Relaxed structures: Pnma PdSi(101) on I4/mcm CuAl2(211)

5 cells of PdSi(101) on 4 of CuAl2(211), with [10-1] along [11-3]; the film is strained by +3.4% and +0.3% in the plane and −1.3% along its normal. The learned potential PET-MAD placed the film on the substrate, for up to three pairs of terminations. DFT then relaxed up to 6 Å on each side of the interface, with the rest of the substrate held and the rest of the film rigid, and the same atoms of each slab alone.

The interface (80 Al, 40 Cu, 60 Pd and 60 Si atoms), relaxed in r2SCAN+rVV10:
240
Lattice="3.5381 7.5546 0 -15.9262 7.5546 0 0 0 35.84" pbc="T T F"
Cu -12.676 7.14 6.775
Cu -7.81 7.14 6.775
Cu -2.944 7.14 6.775
Cu 1.922 7.14 6.775
Al -4.053 3.017 7.146
Al 0.813 3.017 7.146
Al -10.247 10.572 7.146
Al -5.381 10.572 7.146
Al -15.144 7.662 7.228
Al -10.278 7.662 7.228
Al -5.412 7.662 7.228
Al -0.546 7.662 7.228
Al -6.763 5.007 7.335
Al -1.897 5.007 7.335
Al -12.957 12.562 7.335
Al -8.091 12.562 7.335
Al -1.644 1.858 7.551
Al -12.704 9.413 7.551
Al -7.838 9.413 7.551
Al -2.972 9.413 7.551
Cu -9.193 5.418 7.777
Cu -4.327 5.418 7.777
Cu 0.539 5.418 7.777
Cu -10.521 12.973 7.777
Cu -5.538 3.693 9.046
Cu -0.672 3.693 9.046
Cu -11.732 11.248 9.046
Cu -6.866 11.248 9.046
Al -12.885 7.131 9.269
Al -8.019 7.131 9.269
Al -3.153 7.131 9.269
Al 1.713 7.131 9.269
Al 0.544 1.485 9.57
Al -10.516 9.04 9.57
Al -5.65 9.04 9.57
Al -0.784 9.04 9.57
Al -7.991 4.081 9.688
Al -3.124 4.081 9.688
Al 1.742 4.081 9.688
Al -9.319 11.636 9.688
Al -10.506 6.038 9.942
Al -5.64 6.038 9.942
Al -0.774 6.038 9.942
Al -11.834 13.593 9.942
Cu -1.878 1.936 10.174
Cu -12.938 9.49 10.174
Cu -8.072 9.49 10.174
Cu -3.206 9.49 10.174
Cu -14.141 7.77 11.36
Cu -9.275 7.77 11.36
Cu -4.409 7.77 11.36
Cu 0.457 7.77 11.36
Al -5.523 3.684 11.575
Al -0.657 3.683 11.575
Al -11.717 11.238 11.575
Al -6.851 11.238 11.575
Al -8.037 5.612 11.867
Al -3.171 5.612 11.867
Al 1.695 5.612 11.867
Al -9.365 13.166 11.867
Al -0.664 0.647 11.973
Al -11.724 8.201 11.973
Al -6.858 8.201 11.973
Al -1.992 8.201 11.973
Al -3.148 2.556 12.305
Al -14.245 10.105 12.307
Al -9.326 10.143 12.291
Al -4.519 10.1 12.326
Cu -5.64 6.043 12.522
Cu -10.468 6.078 12.523
Cu -0.74 6.074 12.545
Cu -11.831 13.595 12.512
Cu -6.84 4.265 13.662
Cu -1.897 4.305 13.653
Cu -13.037 11.82 13.662
Cu -8.07 11.901 13.665
Al -14.12 7.748 13.92
Al -9.214 7.832 13.931
Al -4.413 7.771 13.931
Al 0.497 7.806 13.977
Al -4.378 4.652 14.177
Al -6.874 9.674 14.237
Al -10.559 12.249 14.171
Al -0.693 2.09 14.263
Al -11.767 9.707 14.279
Al -2.041 9.66 14.319
Al 0.508 4.737 14.352
Al -9.225 4.784 14.358
Al -6.907 6.675 14.682
Al -1.986 6.7 14.66
Al 2.857 6.659 14.653
Al -11.678 6.756 14.668
Cu -3.1 2.589 14.837
Cu -9.225 10.181 14.824
Cu -14.234 10.065 14.906
Cu -4.514 10.089 14.93
Al -6.864 4.373 16.104
Cu -10.521 8.569 16.127
Al -13.085 11.896 16.129
Al -1.68 4.297 16.193
Cu -15.328 8.319 16.16
Cu -5.698 8.372 16.159
Al -7.933 12.012 16.239
Al -4.418 6.205 16.338
Cu -0.802 8.51 16.277
Al -10.505 13.707 16.396
Al -9.267 6.376 16.543
Al 0.465 6.303 16.556
Al -10.599 11.015 16.634
Al -1.939 1.422 16.72
Al -4.427 3.506 16.717
Al -8.169 8.954 16.751
Al -3.202 8.991 16.848
Al -12.91 9.063 16.925
Al 0.463 3.049 17.136
Cu -2.071 6.505 17.071
Cu -11.713 6.735 17.149
Al -5.67 10.744 17.136
Cu -6.825 6.478 17.246
Cu 2.95 6.512 17.152
Pd -7.125 4.021 18.605
Pd -0.567 1.018 18.748
Pd -3.743 2.356 18.719
Pd -10.171 5.321 18.671
Pd -3.943 7.117 18.681
Pd -13.706 7.151 18.664
Pd -10.024 9.868 18.725
Pd -13.382 11.479 18.652
Pd -0.487 5.36 18.762
Pd -6.737 8.549 18.763
Si -11.035 12.342 18.834
Si -1.343 7.778 18.859
Si -7.776 10.763 18.916
Si -2.925 4.744 19.027
Si 1.764 6.268 19.071
Si -4.515 9.402 19.089
Si -9.162 7.564 19.285
Si -6.086 6.11 19.506
Si -12.466 9.218 19.468
Si 0.329 3.136 19.669
Si -11.753 6.607 20.134
Si -5.266 3.591 20.231
Si -2.02 2.074 20.339
Si -8.457 5.104 20.352
Si -14.846 8.19 20.443
Si -3.266 7.983 20.944
Si -9.638 10.961 20.911
Si -12.795 12.49 20.907
Si -0.064 6.459 20.955
Si -6.41 9.508 21.013
Pd -4.235 5.721 21.131
Pd -10.665 8.715 21.136
Pd -0.943 8.775 21.145
Pd -10.453 13.286 21.123
Pd -1.181 4.272 21.229
Pd -7.475 7.274 21.201
Pd 2.299 7.299 21.2
Pd -4.059 10.378 21.211
Pd -7.316 11.805 21.158
Pd -13.81 10.303 21.291
Pd -2.144 2.062 22.729
Pd -5.289 3.58 22.699
Pd -8.503 5.095 22.748
Pd 1.245 5.097 22.722
Pd -11.681 6.578 22.668
Pd -1.942 6.613 22.694
Pd -5.113 8.102 22.708
Pd -8.326 9.623 22.686
Pd -11.482 11.133 22.7
Pd -14.836 8.083 22.787
Si 0.182 2.899 22.948
Si -6.139 5.898 22.914
Si -9.369 7.418 22.933
Si -2.99 4.399 22.96
Si -12.476 8.898 22.952
Si 2.258 7.282 23.555
Si -0.927 8.793 23.555
Si -4.112 10.303 23.555
Si -7.297 11.814 23.555
Si -10.483 13.325 23.555
Si -0.174 6.205 24.392
Si -3.36 7.715 24.392
Si -6.545 9.226 24.392
Si -9.73 10.737 24.392
Si -12.915 12.248 24.392
Si -1.661 3.049 25.011
Si -4.846 4.559 25.011
Si -8.032 6.07 25.011
Si -11.217 7.581 25.011
Si -14.402 9.092 25.011
Pd 0.674 3.873 25.218
Pd -2.511 5.383 25.218
Pd -5.696 6.894 25.218
Pd -8.882 8.405 25.218
Pd 0.831 8.387 25.223
Pd -12.067 9.916 25.218
Pd -2.354 9.898 25.223
Pd -5.539 11.409 25.223
Pd -8.724 12.92 25.223
Pd -11.91 14.431 25.223
Pd -0.355 1.674 26.705
Pd -3.541 3.185 26.705
Pd -6.726 4.696 26.705
Pd -9.911 6.207 26.705
Pd -0.175 6.22 26.748
Pd -13.096 7.718 26.705
Pd -3.361 7.731 26.748
Pd -6.546 9.242 26.748
Pd -9.731 10.753 26.748
Pd -12.916 12.264 26.748
Si 2.134 6.987 27.027
Si -1.051 8.498 27.027
Si -4.237 10.009 27.027
Si -7.422 11.52 27.027
Si -10.607 13.031 27.027
Si 0.627 3.776 27.658
Si -2.559 5.287 27.658
Si -5.744 6.798 27.658
Si -8.929 8.309 27.658
Si -12.114 9.82 27.658
Si -1.794 2.742 28.539
Si -4.98 4.253 28.539
Si -8.165 5.764 28.539
Si -11.35 7.275 28.539
Si -14.535 8.786 28.539
Pd -0.782 4.918 29.146
Pd -3.968 6.429 29.146
Si 0.255 7.139 29.093
Pd -7.153 7.94 29.146
Pd 2.581 7.928 29.14
Si -2.93 8.65 29.093
Pd -0.604 9.439 29.14
Pd -10.338 9.451 29.146
Si -6.115 10.161 29.093
Pd -3.789 10.95 29.14
Pd -13.523 10.962 29.146
Si -9.3 11.672 29.093
Pd -6.974 12.461 29.14
Si -12.486 13.183 29.093
Pd -10.16 13.972 29.14

The strained slab of Pnma PdSi(101) alone (60 Pd and 60 Si atoms), relaxed in r2SCAN+rVV10:
120
Lattice="3.5381 7.5546 0 -15.9262 7.5546 0 0 0 24" pbc="T T F"
Pd -0.65 1.008 6.832
Pd -3.834 2.521 6.832
Pd -7.02 4.03 6.832
Pd -10.205 5.541 6.832
Pd -0.457 5.59 6.807
Pd -13.391 7.052 6.833
Pd -3.638 7.099 6.807
Pd -6.821 8.608 6.807
Pd -10.009 10.121 6.806
Pd -13.199 11.633 6.806
Si 1.854 6.348 6.873
Si -1.329 7.86 6.871
Si -4.513 9.369 6.872
Si -7.698 10.879 6.874
Si -10.886 12.391 6.875
Si 0.368 3.192 7.365
Si -2.818 4.703 7.365
Si -6.003 6.214 7.364
Si -9.189 7.725 7.365
Si -12.373 9.236 7.365
Si -2.043 2.184 8.297
Si -5.229 3.695 8.297
Si -8.413 5.206 8.297
Si -11.599 6.717 8.297
Si -14.784 8.228 8.297
Si -0.023 6.506 8.948
Si -3.208 8.017 8.948
Si -6.393 9.527 8.948
Si -9.578 11.038 8.948
Si -12.764 12.549 8.948
Pd -1.063 4.281 9.248
Pd -4.249 5.793 9.248
Pd -7.434 7.303 9.248
Pd 2.287 7.27 9.224
Pd -10.619 8.815 9.248
Pd -0.898 8.781 9.224
Pd -13.804 10.325 9.248
Pd -4.084 10.292 9.224
Pd -7.269 11.802 9.224
Pd -10.454 13.313 9.224
Pd -2.099 2.066 10.751
Pd -5.284 3.577 10.751
Pd -8.469 5.088 10.751
Pd 1.274 5.099 10.759
Pd -11.655 6.598 10.751
Pd -1.912 6.61 10.759
Pd -14.84 8.11 10.751
Pd -5.097 8.121 10.759
Pd -8.282 9.632 10.759
Pd -11.467 11.143 10.759
Si 0.236 2.891 10.947
Si -2.949 4.402 10.947
Si -6.134 5.913 10.947
Si -9.319 7.424 10.947
Si -12.505 8.935 10.947
Si 2.282 7.283 11.584
Si -0.904 8.794 11.584
Si -4.089 10.305 11.584
Si -7.274 11.816 11.584
Si -10.459 13.327 11.584
Si -0.151 6.206 12.421
Si -3.336 7.717 12.421
Si -6.521 9.228 12.421
Si -9.707 10.739 12.421
Si -12.892 12.25 12.421
Si -1.638 3.05 13.04
Si -4.823 4.561 13.04
Si -8.008 6.072 13.04
Si -11.194 7.583 13.04
Si -14.379 9.094 13.04
Pd 0.697 3.874 13.248
Pd -2.488 5.385 13.248
Pd -5.673 6.896 13.248
Pd -8.858 8.407 13.248
Pd -12.044 9.918 13.248
Pd 0.855 8.389 13.252
Pd -2.331 9.9 13.252
Pd -5.516 11.411 13.252
Pd -8.701 12.922 13.252
Pd -11.886 14.432 13.252
Pd -0.332 1.676 14.734
Pd -3.517 3.187 14.734
Pd -6.702 4.698 14.734
Pd -9.888 6.208 14.734
Pd -13.073 7.719 14.734
Pd -0.152 6.222 14.777
Pd -3.337 7.733 14.777
Pd -6.523 9.243 14.777
Pd -9.708 10.754 14.777
Pd -12.893 12.265 14.777
Si 2.157 6.989 15.057
Si -1.028 8.5 15.057
Si -4.213 10.011 15.057
Si -7.399 11.522 15.057
Si -10.584 13.033 15.057
Si 0.65 3.778 15.688
Si -2.535 5.289 15.688
Si -5.721 6.8 15.688
Si -8.906 8.311 15.688
Si -12.091 9.822 15.688
Si -1.771 2.744 16.568
Si -4.956 4.255 16.568
Si -8.142 5.766 16.568
Si -11.327 7.277 16.568
Si -14.512 8.787 16.568
Si 0.279 7.141 17.123
Si -2.907 8.652 17.123
Si -6.092 10.163 17.123
Si -9.277 11.674 17.123
Si -12.463 13.185 17.123
Pd -0.759 4.92 17.175
Pd -3.944 6.431 17.175
Pd -7.129 7.942 17.175
Pd 2.605 7.929 17.169
Pd -0.581 9.44 17.169
Pd -10.315 9.453 17.175
Pd -13.5 10.963 17.175
Pd -3.766 10.951 17.169
Pd -6.951 12.462 17.169
Pd -10.136 13.973 17.169
